Relaxed crystal structures

LiScZr2O6 (Pmn21), relaxed in r2SCAN:
{"group": "Pmn2_1", "cell": {"a": 8.874, "b": 5.079, "c": 5.387}, "sites": [["Li", "2a", 0, 0.3054, 0.36], ["Sc", "2a", 0, 0.7448, 0.9818], ["Zr", "4b", 0.1944, 0.7558, 0.4872], ["O", "2a", 0, 0.9428, 0.3175], ["O", "2a", 0, 0.558, 0.6406], ["O", "4b", 0.1721, 0.9704, 0.817], ["O", "4b", 0.1626, 0.5054, 0.1704]]}

LiYZr2O6 (Pmn21), relaxed in r2SCAN:
{"group": "Pmn2_1", "cell": {"a": 9.038, "b": 5.087, "c": 5.611}, "sites": [["Li", "2a", 0, 0.3048, 0.365], ["Y", "2a", 0, 0.7476, 0.9805], ["Zr", "4b", 0.1923, 0.7556, 0.4864], ["O", "2a", 0, 0.9445, 0.3309], ["O", "2a", 0, 0.5584, 0.6256], ["O", "4b", 0.179, 0.9842, 0.8], ["O", "4b", 0.1687, 0.4971, 0.1815]]}

LiLaTi2O6 (Pmc21), relaxed in r2SCAN:
{"group": "Pmc2_1", "cell": {"a": 7.678, "b": 5.382, "c": 5.545}, "sites": [["La", "2a", 0, 0.7408, 0.02], ["Li", "2b", 0.5, 0.7122, 0.9288], ["Ti", "4c", 0.2679, 0.2417, 0.0302], ["O", "2a", 0, 0.8148, 0.5685], ["O", "2b", 0.5, 0.6548, 0.5633], ["O", "4c", 0.2082, 0.5312, 0.2882], ["O", "4c", 0.2842, -0.045, 0.8538]]}

LiLaTi2O6 (Pmma), relaxed in r2SCAN:
{"group": "Pmma", "cell": {"a": 5.442, "b": 7.686, "c": 5.393}, "sites": [["La", "2e", 0.25, 0, 0.7473], ["Li", "2f", 0.25, 0.5, 0.7642], ["Ti", "4k", 0.25, 0.2711, 0.2527], ["O", "2e", 0.25, 0, 0.1834], ["O", "2f", 0.25, 0.5, 0.3634], ["O", "4h", 0, 0.2041, 0.5], ["O", "4g", 0, 0.2914, 0]]}

LiYZr2O6 (Pmc21), relaxed in r2SCAN:
{"group": "Pmc2_1", "cell": {"a": 7.992, "b": 5.425, "c": 5.689}, "sites": [["Y", "2a", 0, 0.728, 0.01], ["Li", "2b", 0.5, 0.7111, 0.9553], ["Zr", "4c", 0.2617, 0.2379, 0.0625], ["O", "2a", 0, 0.873, 0.624], ["O", "2b", 0.5, 0.6313, 0.5791], ["O", "4c", 0.1729, 0.5483, 0.2879], ["O", "4c", 0.2896, 0.9074, 0.9079]]}

LiScZr2O6 (Pmc21), relaxed in r2SCAN:
{"group": "Pmc2_1", "cell": {"a": 7.938, "b": 5.288, "c": 5.524}, "sites": [["Sc", "2a", 0, 0.726, 0.01], ["Li", "2b", 0.5, 0.7082, 0.9619], ["Zr", "4c", 0.257, 0.2356, 0.0663], ["O", "2a", 0, 0.9027, 0.6495], ["O", "2b", 0.5, 0.6387, 0.5748], ["O", "4c", 0.1595, 0.5518, 0.2834], ["O", "4c", 0.2886, 0.8909, 0.9244]]}

LiYZr2O6 (Pmn21), relaxed in r2SCAN:
{"group": "Pmn2_1", "cell": {"a": 7.906, "b": 5.876, "c": 5.381}, "sites": [["Y", "2a", 0, 0.8336, 0.98], ["Li", "2a", 0, 0.1255, 0.4875], ["Zr", "4b", 0.2556, 0.7266, 0.5012], ["O", "2a", 0, 0.2012, 0.1282], ["O", "2a", 0, 0.7469, 0.3856], ["O", "4b", 0.1885, 0.0388, 0.7187], ["O", "4b", 0.1861, 0.5738, 0.8375]]}

LiYZr2O6 (Pca21), relaxed in r2SCAN:
{"group": "Pca2_1", "cell": {"a": 5.65, "b": 5.432, "c": 15.911}, "sites": [["Y", "4a", 0.2323, 0.7278, 0.25], ["Li", "4a", 0.2749, 0.7278, 0.0024], ["Zr", "4a", 0.289, 0.24, 0.1173], ["Zr", "4a", 0.2858, 0.2396, 0.3822], ["O", "4a", 0.8433, 0.874, 0.2496], ["O", "4a", 0.7341, 0.6276, 0.0003], ["O", "4a", 0.5066, 0.5478, 0.1629], ["O", "4a", 0.5077, 0.5471, 0.3366], ["O", "4a", 0.1326, 0.9061, 0.1013], ["O", "4a", 0.1304, 0.907, 0.3975]]}
